Relaxed structures from a DFT study of a single Cu adatom at a close-packed step, with Mg in every second site of its edge, of Cu(100)

They can include metastable forms and reference structures, such as a clean host or a free molecule. Learned potentials proposed many of the starting structures, and made any amorphous part.

A clean slab (Cu78Mg2), relaxed in r2SCAN+rVV10 with the first 40 atoms held:
80
Lattice="10.0709 0 0 1.2589 11.4688 0 0 0 22.9" pbc="T T F"
Cu 1.259 7.6 2
Cu 3.777 7.6 2
Cu 6.294 7.6 2
Cu 8.812 7.6 2
Cu 1.259 10.087 2.391
Cu 3.777 10.087 2.391
Cu 6.294 10.087 2.391
Cu 8.812 10.087 2.391
Cu 2.518 1.105 2.782
Cu 5.035 1.105 2.782
Cu 7.553 1.105 2.782
Cu 10.071 1.105 2.782
Cu 2.518 3.593 3.172
Cu 5.035 3.593 3.172
Cu 7.553 3.593 3.172
Cu 10.071 3.593 3.172
Cu 2.518 6.08 3.563
Cu 5.035 6.08 3.563
Cu 7.553 6.08 3.563
Cu 10.071 6.08 3.563
Cu 2.518 8.567 3.954
Cu 5.035 8.567 3.954
Cu 7.553 8.567 3.954
Cu 10.071 8.567 3.954
Cu 2.518 11.054 4.345
Cu 5.035 11.054 4.345
Cu 7.553 11.054 4.345
Cu 10.071 11.054 4.345
Cu 1.259 2.073 4.736
Cu 3.777 2.073 4.736
Cu 6.294 2.073 4.736
Cu 8.812 2.073 4.736
Cu 1.259 4.56 5.127
Cu 3.777 4.56 5.127
Cu 6.294 4.56 5.127
Cu 8.812 4.56 5.127
Cu 1.259 7.047 5.517
Cu 3.777 7.047 5.517
Cu 6.294 7.047 5.517
Cu 8.812 7.047 5.517
Cu 1.26 9.531 5.924
Cu 3.777 9.537 5.921
Cu 6.295 9.531 5.924
Cu 8.812 9.537 5.921
Cu 2.518 0.538 6.313
Cu 5.037 0.539 6.31
Cu 7.553 0.538 6.313
Cu 10.072 0.539 6.31
Cu 2.517 3.019 6.698
Cu 5.037 3.018 6.7
Cu 7.552 3.019 6.698
Cu 10.073 3.018 6.7
Cu 2.513 5.507 7.078
Cu 5.042 5.506 7.077
Cu 7.549 5.507 7.078
Cu 10.077 5.506 7.077
Cu 2.542 8.001 7.47
Cu 5.013 7.998 7.47
Cu 7.577 8.001 7.47
Cu 10.048 7.998 7.47
Cu 2.522 10.542 7.904
Cu 5.029 10.533 7.9
Cu 7.557 10.542 7.904
Cu 10.065 10.533 7.9
Cu 1.261 1.532 8.237
Cu 3.777 1.512 8.234
Cu 6.296 1.532 8.237
Cu 8.812 1.512 8.234
Cu 1.262 4.011 8.608
Cu 3.778 3.966 8.599
Cu 6.297 4.011 8.608
Cu 8.814 3.966 8.599
Cu 3.779 6.409 8.965
Cu 8.815 6.409 8.965
Cu 1.262 6.502 8.998
Cu 6.297 6.502 8.998
Cu 1.259 8.961 9.253
Cu 6.294 8.961 9.253
Mg 3.776 8.987 9.715
Mg 8.812 8.987 9.715

A clean slab (Cu78Mg2), relaxed in PBEsol with the first 40 atoms held:
80
Lattice="10.08 0 0 1.26 11.4791 0 0 0 22.9206" pbc="T T F"
Cu 1.26 7.607 2.002
Cu 3.78 7.607 2.002
Cu 6.3 7.607 2.002
Cu 8.82 7.607 2.002
Cu 1.26 10.096 2.393
Cu 3.78 10.096 2.393
Cu 6.3 10.096 2.393
Cu 8.82 10.096 2.393
Cu 2.52 1.106 2.784
Cu 5.04 1.106 2.784
Cu 7.56 1.106 2.784
Cu 10.08 1.106 2.784
Cu 2.52 3.596 3.175
Cu 5.04 3.596 3.175
Cu 7.56 3.596 3.175
Cu 10.08 3.596 3.175
Cu 2.52 6.085 3.566
Cu 5.04 6.085 3.566
Cu 7.56 6.085 3.566
Cu 10.08 6.085 3.566
Cu 2.52 8.575 3.958
Cu 5.04 8.575 3.958
Cu 7.56 8.575 3.958
Cu 10.08 8.575 3.958
Cu 2.52 11.064 4.349
Cu 5.04 11.064 4.349
Cu 7.56 11.064 4.349
Cu 10.08 11.064 4.349
Cu 1.26 2.075 4.74
Cu 3.78 2.075 4.74
Cu 6.3 2.075 4.74
Cu 8.82 2.075 4.74
Cu 1.26 4.564 5.131
Cu 3.78 4.564 5.131
Cu 6.3 4.564 5.131
Cu 8.82 4.564 5.131
Cu 1.26 7.053 5.522
Cu 3.78 7.053 5.522
Cu 6.3 7.053 5.522
Cu 8.82 7.053 5.522
Cu 1.261 9.54 5.927
Cu 3.78 9.545 5.926
Cu 6.301 9.54 5.927
Cu 8.82 9.545 5.926
Cu 2.519 0.538 6.317
Cu 5.041 0.54 6.313
Cu 7.559 0.538 6.317
Cu 10.081 0.54 6.313
Cu 2.519 3.023 6.701
Cu 5.042 3.023 6.702
Cu 7.559 3.023 6.701
Cu 10.082 3.023 6.702
Cu 2.515 5.513 7.081
Cu 5.046 5.512 7.081
Cu 7.556 5.513 7.081
Cu 10.086 5.512 7.081
Cu 2.543 8.008 7.473
Cu 5.019 8.006 7.473
Cu 7.583 8.008 7.473
Cu 10.059 8.006 7.473
Cu 5.036 10.545 7.902
Cu 10.076 10.545 7.902
Cu 2.522 10.554 7.907
Cu 7.562 10.554 7.907
Cu 1.262 1.536 8.236
Cu 3.78 1.516 8.232
Cu 6.301 1.536 8.236
Cu 8.82 1.516 8.232
Cu 1.262 4.016 8.609
Cu 3.781 3.97 8.6
Cu 6.302 4.016 8.609
Cu 8.822 3.97 8.6
Cu 3.783 6.413 8.968
Cu 8.822 6.413 8.968
Cu 1.263 6.508 8.999
Cu 6.303 6.508 8.999
Cu 1.26 8.972 9.259
Cu 6.3 8.972 9.259
Mg 3.78 8.992 9.705
Mg 8.819 8.992 9.705

A clean slab (Cu78Mg2), relaxed in RPBE with the first 40 atoms held:
80
Lattice="10.3891 0 0 1.2986 11.8312 0 0 0 23.6236" pbc="T T F"
Cu 1.299 7.84 2.063
Cu 3.896 7.84 2.063
Cu 6.493 7.84 2.063
Cu 9.091 7.84 2.063
Cu 1.299 10.406 2.466
Cu 3.896 10.406 2.466
Cu 6.493 10.406 2.466
Cu 9.091 10.406 2.466
Cu 2.597 1.14 2.87
Cu 5.194 1.14 2.87
Cu 7.792 1.14 2.87
Cu 10.389 1.14 2.87
Cu 2.597 3.706 3.273
Cu 5.194 3.706 3.273
Cu 7.792 3.706 3.273
Cu 10.389 3.706 3.273
Cu 2.597 6.272 3.676
Cu 5.194 6.272 3.676
Cu 7.792 6.272 3.676
Cu 10.389 6.272 3.676
Cu 2.597 8.838 4.079
Cu 5.194 8.838 4.079
Cu 7.792 8.838 4.079
Cu 10.389 8.838 4.079
Cu 2.597 11.403 4.482
Cu 5.194 11.403 4.482
Cu 7.792 11.403 4.482
Cu 10.389 11.403 4.482
Cu 1.299 2.138 4.886
Cu 3.896 2.138 4.886
Cu 6.493 2.138 4.886
Cu 9.091 2.138 4.886
Cu 1.299 4.704 5.289
Cu 3.896 4.704 5.289
Cu 6.493 4.704 5.289
Cu 9.091 4.704 5.289
Cu 1.299 7.27 5.692
Cu 3.896 7.27 5.692
Cu 6.493 7.27 5.692
Cu 9.091 7.27 5.692
Cu 1.3 9.831 6.104
Cu 3.896 9.833 6.106
Cu 6.494 9.831 6.104
Cu 9.09 9.833 6.106
Cu 2.597 0.55 6.51
Cu 5.196 0.554 6.506
Cu 7.791 0.55 6.51
Cu 10.391 0.554 6.506
Cu 2.596 3.116 6.905
Cu 5.197 3.115 6.906
Cu 7.79 3.116 6.905
Cu 10.391 3.115 6.906
Cu 2.592 5.682 7.3
Cu 5.201 5.681 7.3
Cu 7.787 5.682 7.3
Cu 10.396 5.681 7.3
Cu 5.177 8.25 7.704
Cu 10.371 8.25 7.704
Cu 2.617 8.252 7.704
Cu 7.811 8.252 7.704
Cu 2.599 10.875 8.146
Cu 5.191 10.865 8.141
Cu 7.793 10.875 8.146
Cu 10.386 10.865 8.141
Cu 1.3 1.585 8.482
Cu 3.896 1.562 8.477
Cu 6.494 1.585 8.482
Cu 9.09 1.562 8.477
Cu 1.301 4.14 8.87
Cu 3.897 4.089 8.86
Cu 6.495 4.14 8.87
Cu 9.092 4.089 8.86
Cu 3.898 6.606 9.245
Cu 9.092 6.606 9.245
Cu 1.301 6.712 9.28
Cu 6.496 6.712 9.28
Cu 1.299 9.253 9.558
Cu 6.493 9.253 9.558
Mg 3.896 9.249 9.951
Mg 9.09 9.249 9.951
